Relaxed structures from a DFT study of interstitial H near the interface of orthorhombic Hf0.5Zr0.5O2(100) on amorphous SiO2

They can include metastable forms and reference structures, such as a clean host or a free molecule. Learned potentials proposed many of the starting structures, and made any amorphous part.

A periodic cell (HHf25O174Si37Zr25, net moment 1 μB), relaxed in r2SCAN:
262
Lattice="11.3069 0 0 0.0483 11.343 0 0 0 25.8547" pbc="T T T"
O 11.198 10.265 0.021
O 6.743 1.059 0.148
O 2.888 5.999 0.152
O 4.957 7.642 0.214
O 7.276 8.831 0.24
O 9.319 1.873 0.271
O 0.355 6.771 0.304
O 4.887 4.105 0.391
O 2.457 10.911 0.359
Zr 2.435 1.836 0.941
Zr 9.126 4.113 0.934
Hf 1.105 4.964 0.933
Hf 3.568 9.292 1.047
Zr 11.309 8.6 1.176
Hf 5.924 2.769 1.349
Zr 4.659 5.83 1.284
Zr 6.848 10.685 1.261
Hf 10.479 0.605 1.426
Hf 8.245 7.391 1.387
O 8.814 10.731 1.726
O 4.267 1.583 1.762
O 10.931 3.675 1.811
O 6.612 6.186 1.841
O 1.876 8.435 1.866
O 0.954 1.083 2.449
O 7.705 3.312 2.417
O 2.043 3.407 2.427
O 5.334 10.077 2.392
O 9.928 7.919 2.546
O 8.914 5.602 2.569
O 4.177 7.91 2.645
O 6.499 1.015 2.733
O 3.226 5.579 2.656
O 11.054 10.229 2.674
O 0.718 6.114 2.921
O 5.305 4.02 2.993
O 7.5 8.669 2.951
O 3.026 10.715 3.014
O 9.802 1.611 3.098
Zr 4.613 0.502 3.61
Zr 0.279 2.848 3.608
Zr 7.078 5.11 3.64
Zr 2.44 7.323 3.61
Zr 9.287 9.692 3.712
Hf 5.666 8.585 3.95
Hf 7.965 1.809 4.01
Hf 3.446 4.074 4.013
Hf 10.325 6.295 4.003
Hf 1.274 10.879 3.972
O 3.509 1.982 4.442
O 10.347 4.233 4.501
O 5.837 6.525 4.452
O 1.258 8.789 4.484
O 8.107 11.095 4.511
O 0.524 1.279 5.023
O 9.589 8.087 5.045
O 5.082 10.333 5.021
O 7.312 3.553 5.052
O 2.77 5.81 5.118
O 1.696 3.552 5.224
O 8.488 5.825 5.208
O 6.199 1.292 5.326
O 3.959 8.079 5.25
O 10.731 10.38 5.263
O 9.183 2.01 5.749
O 4.702 4.247 5.707
O 0.202 6.515 5.707
O 6.98 8.806 5.661
O 2.492 11.077 5.706
Zr 2.326 1.799 6.282
Zr 9.126 4.08 6.293
Zr 4.593 6.344 6.276
Zr 0.094 8.628 6.264
Zr 6.872 10.886 6.282
Hf 10.385 0.631 6.604
Hf 8.142 7.423 6.582
Hf 3.671 9.677 6.605
Hf 5.879 2.876 6.657
Hf 1.385 5.132 6.653
O 6.451 6.225 7.095
O 1.948 8.552 7.117
O 4.158 1.732 7.175
O 10.97 3.969 7.154
O 8.7 10.83 7.161
O 0.846 1.127 7.596
O 9.911 7.953 7.635
O 7.645 3.432 7.717
O 3.168 5.654 7.693
O 5.424 10.233 7.655
O 8.802 5.689 7.836
O 11.058 10.216 7.822
O 2.014 3.391 7.934
O 4.301 7.979 7.856
O 6.55 1.158 7.976
O 0.772 6.264 8.337
O 7.532 8.561 8.317
O 9.784 1.75 8.418
O 5.257 3.95 8.418
O 3.083 10.814 8.369
Zr 6.961 5.223 8.91
Zr 2.526 7.436 8.878
Zr 9.236 9.743 8.883
Zr 4.767 0.643 8.963
Zr 0.196 2.888 8.951
Hf 1.237 10.831 9.141
Hf 10.229 6.429 9.176
Hf 3.442 4.046 9.347
Hf 5.721 8.71 9.286
Hf 7.951 1.934 9.35
O 1.226 8.773 9.641
O 5.712 6.613 9.675
O 10.324 4.363 9.813
O 3.545 1.973 9.982
O 8.299 11.281 9.963
O 0.647 1.218 10.112
O 9.626 8.164 10.23
O 2.744 5.832 10.259
O 5.172 10.467 10.258
O 7.318 3.711 10.415
O 8.429 5.989 10.398
O 10.731 10.39 10.361
O 3.911 8.213 10.54
O 6.205 1.464 10.634
O 1.618 3.553 10.628
O 7.044 8.957 10.934
O 11.33 6.556 11.015
O 9.185 2.215 11.144
O 4.678 4.303 11.051
O 2.277 10.841 11.121
Zr 0.162 8.678 11.447
Zr 2.2 1.56 11.518
Zr 9.063 4.292 11.496
Zr 4.475 6.413 11.451
Hf 10.024 0.424 11.67
Zr 6.768 10.97 11.685
Hf 8.263 7.573 11.834
Hf 1.253 5.278 11.855
Hf 5.927 3.055 12.116
O 6.41 6.395 12.153
O 1.859 8.235 12.286
Hf 3.383 9.52 12.307
O 10.887 4.004 12.515
O 0.292 1.492 12.617
O 8.496 11.119 12.594
O 3.029 5.818 12.842
O 9.915 8.202 12.883
O 11.008 10.346 12.948
O 3.499 0.994 12.965
O 8.804 5.825 12.997
O 6.113 1.278 13.147
O 5.197 10.394 13.097
O 7.472 3.826 13.235
O 4.64 7.763 13.183
O 1.916 3.286 13.27
Si 0.302 2.884 13.415
O 7.316 8.313 13.526
O 4.555 3.43 13.584
Si 6.133 7.262 13.568
Si 4.82 0.51 13.789
O 0.816 5.865 13.78
Si 10.362 9.296 14.02
Si 7.836 5.171 14.15
O 2.727 9.875 14.169
Si 2.295 6.132 14.331
Si 3.182 3.516 14.389
O 6.514 6.047 14.618
O 0.33 8.727 14.82
O 11.06 2.698 14.874
O 9.228 9.614 15.13
O 2.904 4.892 15.184
O 2.562 7.452 15.197
Si 1.901 8.938 15.178
O 4.777 0.668 15.415
O 2.873 2.349 15.475
O 8.716 4.984 15.488
O 0.383 0.288 15.964
Si 11.086 1.763 16.191
Si 4.112 1.826 16.37
O 9.541 7.355 16.444
O 5.067 3.147 16.537
O 9.532 1.568 16.589
Si 9.238 8.946 16.623
Si 9.433 5.768 16.725
O 1.816 9.555 16.696
O 10.828 5.007 17.051
Si 0.574 10.494 17.14
O 0.568 2.622 17.311
O 7.514 3.064 17.311
O 7.812 9.147 17.42
O 10.478 9.682 17.39
Si 6.054 3.569 17.749
Si 8.716 2.157 17.849
O 3.683 1.39 17.877
Si 11.105 3.801 18.115
O 6.111 5.145 18.148
O 8.653 5.567 18.111
O 0.88 11.334 18.493
O 8.097 0.922 18.671
O 9.753 3.084 18.696
Si 7.095 8.909 18.886
O 5.582 2.729 19.046
Si 7.353 5.8 19.003
O 5.481 9.057 19.172
Si 4.269 1.835 19.343
O 0.688 4.314 19.333
O 7.319 7.373 19.287
O 1.294 6.891 19.679
O 7.809 9.944 19.903
Si 8.464 0.049 19.975
Si 0.336 10.944 19.966
O 4.725 0.518 20.133
O 0.584 9.368 20.059
O 10.087 11.232 20.093
O 3.312 2.65 20.386
O 7.493 5.053 20.422
Si 1.183 5.425 20.363
O 3.107 8.715 20.403
Si 1.571 8.225 20.562
Si 4.713 8.783 20.599
O 2.653 5.093 20.912
H 9.611 7.673 20.919
O 1.012 0.437 21.125
O 5.1 4.356 21.193
O 7.991 0.873 21.256
O 5.219 7.429 21.338
Si 3.589 3.9 21.42
Si 4.705 0.147 21.715
Si 6.602 4.605 21.691
O 0.205 5.507 21.656
O 5.09 9.921 21.695
O 1.097 7.93 22.089
O 7.235 3.244 22.261
O 3.278 0.4 22.367
Si 7.251 1.648 22.426
O 5.759 1.045 22.549
Si 1.708 0.646 22.552
O 6.519 5.755 22.833
Si 0.472 6.612 22.82
Si 5.484 7.006 22.884
O 3.398 3.665 23.019
O 1.415 2.129 23.136
O 4.105 6.665 23.64
O 10.418 6.767 23.671
O 6.189 8.206 23.737
O 1.235 10.917 23.661
O 8.108 1.382 23.778
O 1.63 6.193 23.851
Si 2.527 2.844 24.119
Si 2.842 6.933 24.654
O 3.325 1.724 24.951
O 2.674 8.464 25.146
Si 5.894 8.668 25.24
Si 1.15 11.096 25.25
Si 7.94 1.895 25.275
Si 10.205 6.437 25.26
O 1.887 3.58 25.472
O 10.699 4.788 25.508
O 7.449 3.398 25.628
O 5.221 10.095 25.618
O 0.605 1.222 25.773
O 8.655 5.893 25.803
O 9.698 7.983 25.846

A periodic cell (HHf25O174Si37Zr25, charge -1), relaxed in r2SCAN:
262
Lattice="11.3069 0 0 0.0483 11.343 0 0 0 25.8547" pbc="T T T"
O 9.686 7.996 0.028
O 11.192 10.273 0.047
O 6.731 1.072 0.155
O 2.877 6.01 0.175
O 4.95 7.65 0.247
O 9.302 1.88 0.281
O 0.343 6.782 0.335
O 7.266 8.839 0.269
O 4.872 4.113 0.416
O 2.449 10.92 0.384
Zr 2.424 1.846 0.963
Zr 9.114 4.123 0.957
Hf 1.095 4.972 0.953
Hf 3.561 9.298 1.069
Zr 11.297 8.61 1.209
Zr 4.646 5.838 1.31
Zr 6.834 10.7 1.274
Hf 10.463 0.615 1.446
Hf 5.914 2.778 1.37
Hf 8.233 7.4 1.418
O 8.799 10.737 1.745
O 4.256 1.59 1.784
O 10.919 3.68 1.831
O 6.601 6.189 1.864
O 1.866 8.446 1.89
O 7.694 3.321 2.439
O 2.03 3.416 2.447
O 5.327 10.086 2.413
O 0.94 1.09 2.473
O 8.902 5.609 2.593
O 9.917 7.926 2.578
O 6.489 1.025 2.748
O 3.215 5.588 2.683
O 4.163 7.92 2.671
O 11.037 10.24 2.701
O 0.706 6.122 2.949
O 5.292 4.025 3.016
O 7.489 8.667 2.983
O 3.014 10.724 3.043
O 9.787 1.619 3.117
Zr 4.603 0.51 3.635
Zr 0.267 2.854 3.631
Zr 2.427 7.332 3.639
Zr 7.064 5.118 3.667
Zr 9.272 9.697 3.742
Hf 7.951 1.816 4.034
Hf 3.433 4.081 4.04
Hf 10.313 6.301 4.032
Hf 5.652 8.592 3.978
Hf 1.26 10.886 3.999
O 3.493 1.987 4.463
O 10.333 4.238 4.521
O 5.821 6.531 4.474
O 1.241 8.794 4.51
O 8.09 11.101 4.53
O 0.508 1.285 5.047
O 5.065 10.339 5.045
O 7.298 3.558 5.073
O 2.754 5.817 5.144
O 9.573 8.094 5.075
O 1.681 3.558 5.244
O 8.475 5.83 5.231
O 6.182 1.297 5.34
O 3.943 8.085 5.276
O 10.719 10.385 5.293
O 4.686 4.251 5.729
O 0.186 6.521 5.734
O 6.964 8.81 5.686
O 2.474 11.08 5.732
O 9.168 2.011 5.77
Zr 2.307 1.803 6.31
Zr 9.112 4.084 6.321
Zr 4.576 6.35 6.31
Zr 0.074 8.635 6.3
Zr 6.857 10.893 6.31
Hf 10.368 0.634 6.639
Hf 8.128 7.427 6.612
Hf 3.652 9.681 6.637
Hf 5.863 2.878 6.682
Hf 1.368 5.136 6.682
O 6.438 6.226 7.114
O 1.926 8.558 7.147
O 4.141 1.729 7.193
O 10.956 3.966 7.173
O 8.685 10.825 7.178
O 0.831 1.129 7.625
O 7.631 3.431 7.733
O 3.15 5.657 7.718
O 9.899 7.954 7.665
O 5.408 10.234 7.677
O 8.79 5.691 7.857
O 4.279 7.981 7.878
O 11.034 10.224 7.864
O 6.531 1.162 7.988
O 1.997 3.393 7.951
O 7.518 8.558 8.335
O 9.768 1.747 8.437
O 5.241 3.95 8.432
O 0.754 6.263 8.365
O 3.058 10.81 8.396
Zr 6.954 5.218 8.936
Zr 2.498 7.447 8.918
Zr 9.214 9.744 8.926
Zr 4.751 0.642 8.99
Zr 0.182 2.887 8.981
Hf 10.213 6.436 9.216
Hf 1.217 10.825 9.191
Hf 5.708 8.704 9.311
Hf 7.94 1.919 9.378
Hf 3.425 4.051 9.369
O 5.701 6.606 9.69
O 1.191 8.774 9.683
O 10.307 4.359 9.826
O 3.523 1.973 9.994
O 8.239 11.262 9.952
O 0.624 1.222 10.15
O 2.727 5.834 10.28
O 9.609 8.17 10.268
O 5.139 10.458 10.275
O 7.307 3.698 10.422
O 8.415 5.982 10.418
O 10.705 10.4 10.424
O 3.899 8.201 10.548
O 6.177 1.455 10.646
O 1.605 3.558 10.641
O 7.026 8.947 10.948
O 4.661 4.298 11.061
O 11.3 6.554 11.052
O 2.257 10.85 11.149
O 9.177 2.196 11.164
Zr 2.186 1.573 11.545
Zr 9.048 4.279 11.519
Zr 4.468 6.405 11.474
Zr 0.12 8.685 11.538
Zr 6.747 10.956 11.703
Hf 10.037 0.417 11.763
Hf 1.243 5.289 11.884
Hf 8.255 7.566 11.881
Hf 5.905 3.042 12.133
O 6.396 6.381 12.172
O 1.852 8.218 12.283
Hf 3.374 9.508 12.308
O 10.885 4.002 12.522
O 8.458 11.14 12.605
O 0.296 1.498 12.683
O 3.026 5.819 12.863
O 9.888 8.186 12.942
O 3.498 1.018 12.969
O 8.788 5.804 13.011
O 10.932 10.322 13.037
O 5.176 10.391 13.098
O 6.095 1.272 13.168
O 7.457 3.808 13.218
O 4.632 7.755 13.194
O 1.92 3.308 13.277
Si 0.306 2.91 13.454
O 7.288 8.315 13.53
O 4.555 3.448 13.598
Si 6.122 7.25 13.594
Si 4.801 0.5 13.803
O 0.819 5.868 13.804
O 2.727 9.878 14.148
Si 7.824 5.137 14.166
Si 10.302 9.252 14.162
Si 3.183 3.53 14.408
Si 2.298 6.146 14.357
O 6.51 6.027 14.63
O 0.367 8.692 14.809
O 11.08 2.782 14.919
O 2.906 4.902 15.206
O 2.592 7.468 15.206
Si 1.912 8.953 15.187
O 9.231 9.563 15.287
O 4.737 0.641 15.424
O 2.861 2.355 15.476
O 8.697 4.851 15.478
O 0.538 0.421 15.975
O 9.465 7.285 16.148
Si 11.138 1.834 16.234
Si 4.088 1.809 16.376
O 5.063 3.113 16.522
O 9.588 1.593 16.628
Si 9.395 5.773 16.653
O 1.879 9.621 16.674
Si 9.257 8.82 16.907
O 10.795 5.041 17.054
Si 0.647 10.586 17.127
O 7.505 3.052 17.302
O 7.607 9.233 17.311
O 10.557 9.853 17.31
O 0.586 2.703 17.367
Si 6.045 3.551 17.733
O 3.654 1.39 17.883
Si 8.723 2.175 17.859
O 8.587 5.619 18.035
Si 11.072 3.867 18.14
O 6.061 5.128 18.103
H 9.44 8.194 18.273
O 0.929 0.038 18.518
O 8.076 0.964 18.691
O 9.726 3.134 18.715
Si 7.032 8.952 18.805
Si 7.292 5.842 18.931
O 5.559 2.727 19.04
O 7.147 7.394 19.223
O 5.427 9.149 19.206
Si 4.242 1.843 19.345
O 0.645 4.391 19.362
O 1.332 6.942 19.727
O 7.801 9.94 19.859
Si 0.338 10.979 19.945
Si 8.455 0.037 19.953
O 10.09 11.288 20.045
O 0.557 9.402 20.08
O 4.688 0.534 20.153
O 3.286 2.668 20.385
O 7.453 5.093 20.359
Si 1.172 5.478 20.393
O 3.088 8.804 20.485
Si 1.56 8.288 20.603
Si 4.705 8.847 20.632
O 2.628 5.102 20.954
O 0.984 0.452 21.15
O 5.083 4.355 21.199
O 7.984 0.821 21.276
Si 3.572 3.905 21.429
O 5.182 7.475 21.366
Si 6.6 4.626 21.64
Si 4.694 0.188 21.738
O 0.185 5.568 21.68
O 5.1 9.968 21.751
O 1.069 7.989 22.13
O 7.269 3.265 22.186
O 3.265 0.437 22.397
Si 7.255 1.672 22.397
O 5.742 1.119 22.545
Si 1.689 0.659 22.565
O 6.515 5.766 22.8
Si 0.459 6.661 22.847
Si 5.478 7.013 22.888
O 3.387 3.661 23.031
O 1.391 2.136 23.169
O 4.113 6.659 23.674
O 10.408 6.798 23.706
O 1.229 10.927 23.685
O 8.089 1.434 23.775
O 6.192 8.195 23.767
O 1.621 6.225 23.87
Si 2.514 2.851 24.135
Si 2.844 6.942 24.673
O 3.313 1.737 24.978
O 2.68 8.473 25.17
Si 7.924 1.915 25.279
Si 10.195 6.453 25.288
Si 5.888 8.669 25.262
Si 1.142 11.105 25.271
O 1.876 3.591 25.49
O 10.688 4.802 25.531
O 5.215 10.099 25.636
O 7.435 3.415 25.654
O 0.594 1.23 25.799
O 8.645 5.905 25.829

A periodic cell (HHf25O174Si37Zr25, charge +1), relaxed in r2SCAN:
262
Lattice="11.3069 0 0 0.0483 11.343 0 0 0 25.8547" pbc="T T T"
O 9.686 7.979 0.008
O 11.198 10.256 0.018
O 6.726 1.055 0.163
O 2.879 5.999 0.172
O 4.947 7.632 0.223
O 7.267 8.828 0.247
O 9.308 1.873 0.279
O 0.348 6.774 0.314
O 4.872 4.103 0.399
O 2.456 10.912 0.375
Zr 2.42 1.837 0.955
Zr 9.113 4.113 0.957
Hf 1.096 4.973 0.967
Hf 3.562 9.29 1.066
Zr 11.297 8.6 1.192
Zr 4.648 5.824 1.307
Zr 6.837 10.678 1.278
Hf 10.467 0.606 1.439
Hf 5.907 2.771 1.366
Hf 8.23 7.392 1.406
O 8.804 10.734 1.735
O 4.25 1.584 1.766
O 10.919 3.676 1.828
O 6.598 6.19 1.86
O 1.867 8.434 1.873
O 7.689 3.312 2.432
O 2.03 3.406 2.44
O 5.314 10.076 2.398
O 0.945 1.085 2.454
O 8.899 5.603 2.586
O 9.913 7.923 2.562
O 6.482 1.014 2.747
O 3.201 5.579 2.667
O 4.166 7.906 2.659
O 11.044 10.232 2.683
O 0.7 6.117 2.93
O 5.287 4.031 2.999
O 7.484 8.683 2.958
O 3.013 10.713 3.026
O 9.79 1.611 3.108
Zr 4.596 0.503 3.623
Zr 0.264 2.851 3.624
Zr 2.427 7.327 3.625
Zr 7.064 5.114 3.658
Zr 9.275 9.697 3.726
Hf 7.95 1.81 4.025
Hf 3.43 4.078 4.028
Hf 10.309 6.3 4.02
Hf 5.653 8.588 3.965
Hf 1.261 10.882 3.985
O 3.497 1.986 4.453
O 10.335 4.239 4.516
O 5.825 6.531 4.468
O 1.243 8.792 4.495
O 8.095 11.099 4.526
O 0.512 1.282 5.034
O 5.07 10.338 5.033
O 7.298 3.557 5.066
O 2.755 5.816 5.131
O 9.573 8.094 5.061
O 1.682 3.556 5.239
O 8.473 5.831 5.224
O 6.187 1.297 5.341
O 3.945 8.085 5.265
O 10.718 10.385 5.275
O 4.69 4.254 5.719
O 0.188 6.523 5.721
O 6.965 8.811 5.675
O 2.48 11.083 5.717
O 9.171 2.017 5.761
Zr 2.313 1.803 6.295
Zr 9.112 4.086 6.307
Zr 4.578 6.35 6.29
Zr 0.08 8.634 6.277
Zr 6.858 10.892 6.295
Hf 10.371 0.637 6.616
Hf 8.128 7.431 6.597
Hf 3.657 9.683 6.62
Hf 5.865 2.882 6.67
Hf 1.37 5.138 6.667
O 6.435 6.238 7.112
O 1.933 8.562 7.133
O 4.144 1.742 7.189
O 10.955 3.979 7.17
O 8.686 10.84 7.177
O 0.83 1.136 7.609
O 7.629 3.442 7.733
O 3.152 5.662 7.707
O 9.895 7.965 7.652
O 5.409 10.242 7.67
O 11.044 10.224 7.836
O 1.998 3.4 7.95
O 8.787 5.698 7.851
O 4.284 7.989 7.875
O 6.535 1.166 7.992
O 7.517 8.574 8.336
O 9.768 1.761 8.433
O 5.242 3.962 8.431
O 0.756 6.275 8.351
O 3.068 10.825 8.381
Zr 6.944 5.237 8.922
Zr 2.509 7.443 8.89
Zr 9.223 9.754 8.896
Zr 4.75 0.653 8.976
Zr 0.179 2.899 8.962
Hf 10.212 6.443 9.188
Hf 1.222 10.843 9.152
Hf 5.706 8.721 9.3
Hf 7.934 1.947 9.361
Hf 3.428 4.058 9.358
O 5.695 6.626 9.696
O 1.216 8.784 9.662
O 10.311 4.378 9.831
O 3.53 1.985 9.997
O 8.29 11.295 9.987
O 0.631 1.228 10.126
O 2.73 5.842 10.274
O 9.61 8.178 10.253
O 5.156 10.478 10.275
O 7.301 3.726 10.432
O 8.411 6.006 10.412
O 10.719 10.401 10.377
O 6.191 1.478 10.648
O 1.6 3.564 10.644
O 3.891 8.225 10.568
O 11.319 6.576 11.03
O 7.025 8.97 10.957
O 4.665 4.317 11.067
O 2.267 10.855 11.134
O 9.166 2.231 11.159
Zr 2.182 1.574 11.525
Zr 9.046 4.309 11.504
Zr 4.464 6.423 11.467
Zr 0.149 8.692 11.458
Hf 10 0.439 11.675
Zr 6.756 10.985 11.695
Hf 8.25 7.591 11.849
Hf 1.234 5.288 11.861
Hf 5.917 3.073 12.125
O 6.4 6.413 12.175
O 1.836 8.267 12.331
Hf 3.373 9.535 12.308
O 10.863 4.022 12.532
O 0.269 1.505 12.633
O 8.485 11.123 12.616
O 3.006 5.833 12.853
O 9.902 8.223 12.917
O 3.481 1.014 12.979
O 8.796 5.847 13.006
O 11.003 10.372 12.97
O 5.179 10.411 13.11
O 6.102 1.295 13.159
O 4.625 7.774 13.207
O 1.885 3.306 13.284
O 7.461 3.845 13.262
Si 0.273 2.899 13.423
O 4.536 3.446 13.594
Si 6.12 7.28 13.588
O 7.308 8.328 13.557
Si 4.805 0.53 13.792
O 0.79 5.885 13.792
Si 10.352 9.329 14.031
Si 7.828 5.198 14.158
O 2.72 9.9 14.194
Si 2.271 6.144 14.336
Si 3.159 3.538 14.388
O 6.507 6.065 14.642
O 11.009 2.707 14.882
O 0.301 8.782 14.885
O 2.881 4.908 15.195
O 2.535 7.462 15.212
Si 1.895 8.948 15.174
O 9.236 9.664 15.174
O 4.768 0.698 15.421
O 2.841 2.368 15.474
O 8.73 5.05 15.497
O 0.382 0.318 15.993
Si 11.05 1.787 16.198
Si 4.093 1.861 16.353
O 5.034 3.196 16.523
O 9.576 7.412 16.523
O 9.507 1.542 16.639
Si 9.214 8.982 16.641
Si 9.439 5.806 16.744
O 1.815 9.548 16.718
O 10.828 5.038 17.083
Si 0.628 10.533 17.139
O 0.527 2.629 17.331
O 7.487 3.118 17.271
O 7.81 9.204 17.466
O 10.431 9.806 17.492
Si 6.024 3.625 17.723
Si 8.669 2.216 17.841
O 3.66 1.428 17.86
Si 11.082 3.82 18.133
O 6.098 5.194 18.144
O 8.643 5.596 18.119
O 0.963 11.326 18.529
O 8.001 1.018 18.71
O 9.713 3.112 18.702
H 10.034 10.446 18.73
Si 7.029 8.912 18.894
O 5.574 2.771 19.021
Si 7.343 5.824 19.011
O 5.419 9.01 19.163
Si 4.266 1.867 19.314
O 7.341 7.402 19.309
O 0.663 4.282 19.37
O 1.216 6.868 19.7
O 10.021 10.999 19.653
O 7.674 10.006 19.92
Si 8.349 0.084 19.954
Si 0.396 10.933 19.98
O 4.743 0.527 20.062
O 0.583 9.371 20.119
O 3.308 2.656 20.374
O 7.48 5.068 20.421
Si 1.155 5.398 20.395
O 3.07 8.651 20.404
Si 1.542 8.173 20.601
Si 4.671 8.737 20.608
O 2.646 5.098 20.907
O 0.741 0.492 21.213
O 5.095 4.343 21.194
O 8.229 0.851 21.329
Si 3.58 3.901 21.422
O 5.216 7.41 21.354
Si 4.67 0.148 21.64
Si 6.597 4.592 21.688
O 0.193 5.47 21.695
O 5.012 9.916 21.665
O 1.052 7.905 22.114
O 3.198 0.443 22.197
O 7.252 3.208 22.191
O 5.811 0.986 22.428
Si 7.296 1.624 22.419
Si 1.653 0.688 22.567
O 6.513 5.727 22.842
Si 0.453 6.576 22.861
Si 5.479 6.982 22.908
O 3.384 3.659 23.015
O 1.38 2.168 23.136
O 4.095 6.643 23.65
O 10.396 6.748 23.691
O 6.179 8.194 23.745
O 1.263 10.93 23.67
O 8.082 1.377 23.8
O 1.63 6.176 23.869
Si 2.509 2.86 24.134
Si 2.838 6.928 24.675
O 3.29 1.705 24.927
O 2.671 8.463 25.145
Si 7.922 1.895 25.302
Si 10.191 6.433 25.287
Si 5.884 8.66 25.253
Si 1.152 11.093 25.267
O 1.885 3.585 25.489
O 10.69 4.788 25.533
O 7.434 3.399 25.64
O 5.211 10.089 25.622
O 0.595 1.219 25.776
O 8.64 5.889 25.822
